Relaxed surfaces of Mg3NiRh2 (Cmmm)

Miller indices refer to the conventional cell with roughly a = 4.3 Å, b = 12.9 Å, c = 3.1 Å. A slab's termination, or an adsorbate's site, needn't be the most stable one. Unless it was free, the lattice is the bulk crystal's, which may come from another functional.

A (010) slab (6 Mg, 2 Ni and 4 Rh atoms), relaxed in PBEsol with the first 4 atoms held:
12
Lattice="3.1157 0 0 0 4.2852 0 0 0 25.1038" pbc="T T F"
Mg 0 0 11.459
Rh 1.558 2.143 11.501
Ni 1.558 0 13.603
Mg 0 2.143 13.603
Mg 0 0 7
Ni 1.558 2.143 7.454
Rh 1.558 0 9.123
Mg 0 2.143 9.413
Mg 0 0 15.683
Rh 1.558 2.143 15.756
Rh 1.558 0 17.755
Mg 0 2.143 18.018

A (010) slab (6 Mg, 2 Ni and 4 Rh atoms), relaxed in PBEsol:
12
Lattice="3.1157 0 0 0 4.2852 0 0 0 25.0608" pbc="T T F"
Mg 0 0 6.981
Rh 1.558 2.143 7.379
Ni 1.558 0 9.171
Mg 0 2.143 9.386
Mg 0 0 11.4
Rh 1.558 2.143 11.478
Rh 1.558 0 13.583
Mg 0 2.143 13.661
Mg 0 0 15.675
Ni 1.558 2.143 15.89
Rh 1.558 0 17.682
Mg 0 2.143 18.08

A (100) slab (15 Mg, 5 Ni and 10 Rh atoms), relaxed in PBEsol:
30
Lattice="3.1157 0 0 0 12.8659 0 0 0 22.9104" pbc="T T F"
Mg 0 0 6.947
Mg 0 4.274 7.044
Mg 0 8.592 7.044
Rh 1.558 2.087 7.324
Rh 1.558 10.778 7.324
Ni 1.558 6.433 7.485
Ni 1.558 0 9.192
Rh 1.558 4.331 9.222
Rh 1.558 8.535 9.222
Mg 0 2.137 9.358
Mg 0 6.433 9.435
Mg 0 10.729 9.358
Mg 0 0 11.455
Rh 1.558 2.105 11.455
Mg 0 4.275 11.455
Ni 1.558 6.433 11.455
Mg 0 8.591 11.455
Rh 1.558 10.761 11.455
Mg 0 6.433 13.475
Mg 0 2.137 13.552
Mg 0 10.729 13.552
Ni 1.558 0 13.718
Rh 1.558 4.331 13.689
Rh 1.558 8.535 13.689
Ni 1.558 6.433 15.425
Rh 1.558 2.087 15.586
Rh 1.558 10.778 15.586
Mg 0 4.274 15.867
Mg 0 8.592 15.867
Mg 0 0 15.963

A (131) slab (15 Mg, 5 Ni and 10 Rh atoms), relaxed in PBEsol:
30
Lattice="5.2982 0 0 0.0993 7.4613 0 0 0 23.0735" pbc="T T F"
Mg 3.6 6.218 7.041
Mg 1.745 1.237 7.085
Mg 0.102 3.739 7.053
Rh 4.401 1.248 7.314
Rh 2.767 3.741 7.36
Ni 0.945 6.22 7.466
Ni 4.413 4.911 9.236
Rh 0.797 2.453 9.344
Rh 2.616 7.333 9.267
Mg 3.444 2.402 9.432
Mg 1.757 4.866 9.423
Mg 5.252 7.413 9.426
Mg 1.63 1.142 11.541
Ni 2.55 3.631 11.537
Mg 5.199 3.631 11.537
Rh 0.823 6.082 11.494
Mg 3.469 6.12 11.532
Rh 4.276 1.181 11.579
Mg 1.656 4.861 13.641
Mg 5.245 7.311 13.647
Mg 3.343 2.397 13.651
Rh 4.303 4.81 13.73
Ni 0.686 2.351 13.838
Rh 2.583 7.391 13.806
Ni 4.155 1.043 15.607
Rh 2.332 3.521 15.714
Rh 0.698 6.015 15.759
Mg 1.5 1.045 16.033
Mg 4.998 3.524 16.02
Mg 3.354 6.026 15.988

A (110) slab (24 Mg, 8 Ni and 16 Rh atoms), relaxed in PBEsol:
48
Lattice="3.1157 0 0 0 13.5608 0 0 0 30.6026" pbc="T T F"
Ni 1.558 0.8 7.64
Mg 0 12.184 7.742
Mg 0 5.171 7.838
Rh 1.558 3.207 8.559
Rh 1.558 10.226 8.682
Mg 0 8.125 8.946
Mg 0 1.381 9.491
Rh 1.558 6.152 9.733
Rh 1.558 12.891 9.812
Mg 0 4.083 10.552
Mg 0 10.856 10.62
Ni 1.558 8.749 11.047
Ni 1.558 2.072 11.418
Mg 0 6.764 11.83
Mg 0 13.517 11.937
Rh 1.558 4.708 12.615
Rh 1.558 11.462 12.641
Mg 0 9.423 13.176
Mg 0 2.747 13.37
Rh 1.558 0.718 13.937
Rh 1.558 7.454 13.894
Mg 0 12.202 14.628
Mg 0 5.423 14.653
Ni 1.558 10.137 15.2
Ni 1.558 3.414 15.402
Mg 0 8.128 15.95
Mg 0 1.349 15.975
Rh 1.558 6.097 16.708
Rh 1.558 12.833 16.665
Mg 0 10.804 17.232
Mg 0 4.128 17.427
Rh 1.558 2.089 17.962
Rh 1.558 8.843 17.988
Mg 0 0.034 18.665
Mg 0 6.787 18.773
Ni 1.558 11.479 19.185
Ni 1.558 4.802 19.555
Mg 0 2.695 19.983
Mg 0 9.468 20.05
Rh 1.558 0.66 20.791
Rh 1.558 7.399 20.87
Mg 0 12.17 21.111
Mg 0 5.426 21.656
Rh 1.558 3.325 21.921
Rh 1.558 10.344 22.044
Mg 0 8.38 22.765
Mg 0 1.367 22.861
Ni 1.558 12.751 22.963

A (151) slab (36 Mg, 12 Ni and 24 Rh atoms), relaxed in PBEsol:
72
Lattice="5.2982 0 0 -1.4351 18.0081 0 0 0 25.1425" pbc="T T F"
Mg 0.478 7.222 7.245
Ni 2.25 16.343 7.6
Mg 1.572 0.407 7.678
Mg 3.57 9.519 7.703
Rh 0.912 9.738 7.932
Rh 4.194 0.684 8.007
Mg 2.123 12.214 8.131
Mg 0.16 3.143 8.187
Rh 2.799 2.859 8.505
Rh -0.527 11.956 8.495
Mg 0.014 14.572 8.631
Mg 3.383 5.437 8.732
Ni 2.633 14.586 9.132
Ni 0.744 5.506 9.177
Rh 4.548 7.751 9.47
Mg 1.885 7.924 9.632
Rh 1.109 16.846 9.599
Mg 3.753 16.914 9.652
Rh 0.786 1.313 10.148
Rh 2.725 10.375 10.111
Mg 0.063 10.243 10.27
Mg 3.432 1.276 10.361
Ni 1.038 12.823 10.495
Ni 4.404 3.77 10.602
Mg 3.674 12.718 10.706
Mg 1.74 3.663 10.763
Rh 2.646 6.046 11.245
Rh -0.714 15.087 11.237
Mg -0.053 6.154 11.465
Mg 1.886 15.164 11.461
Mg 3.544 8.539 11.968
Rh 0.904 8.572 12.04
Mg 0.136 17.561 12.071
Rh 2.796 17.573 12.084
Ni -0.825 10.954 12.522
Mg 1.827 10.961 12.542
Mg -0.094 1.945 12.6
Ni 2.558 1.953 12.621
Rh 0.828 4.334 13.102
Rh 2.8 13.342 13.058
Mg 0.161 13.353 13.071
Mg 3.488 4.367 13.174
Mg 1.786 6.752 13.677
Mg 3.71 15.751 13.681
Rh 4.386 6.861 13.898
Rh 1.012 15.828 13.906
Mg 3.357 0.188 14.436
Mg -0.007 9.244 14.38
Ni 2.627 9.137 14.54
Ni 0.695 0.084 14.648
Mg 3.599 11.63 14.782
Mg 1.67 2.663 14.872
Rh 4.306 2.532 15.032
Rh 0.947 11.594 14.995
Mg -0.152 4.983 15.51
Mg 1.843 14.001 15.491
Rh -0.811 14.068 15.544
Rh 2.483 5.156 15.673
Ni 0.989 7.4 15.966
Ni 2.963 16.329 16.01
Mg 3.648 7.469 16.411
Mg 0.284 16.343 16.512
Rh 2.26 0.95 16.648
Rh 4.232 10.047 16.638
Mg 4.908 0.693 17.012
Mg 1.573 9.764 16.955
Rh 2.837 12.222 17.136
Rh 0.821 3.168 17.21
Mg 3.461 3.388 17.439
Mg 0.161 12.5 17.464
Ni 3.346 14.572 17.542
Mg 1.255 5.684 17.897
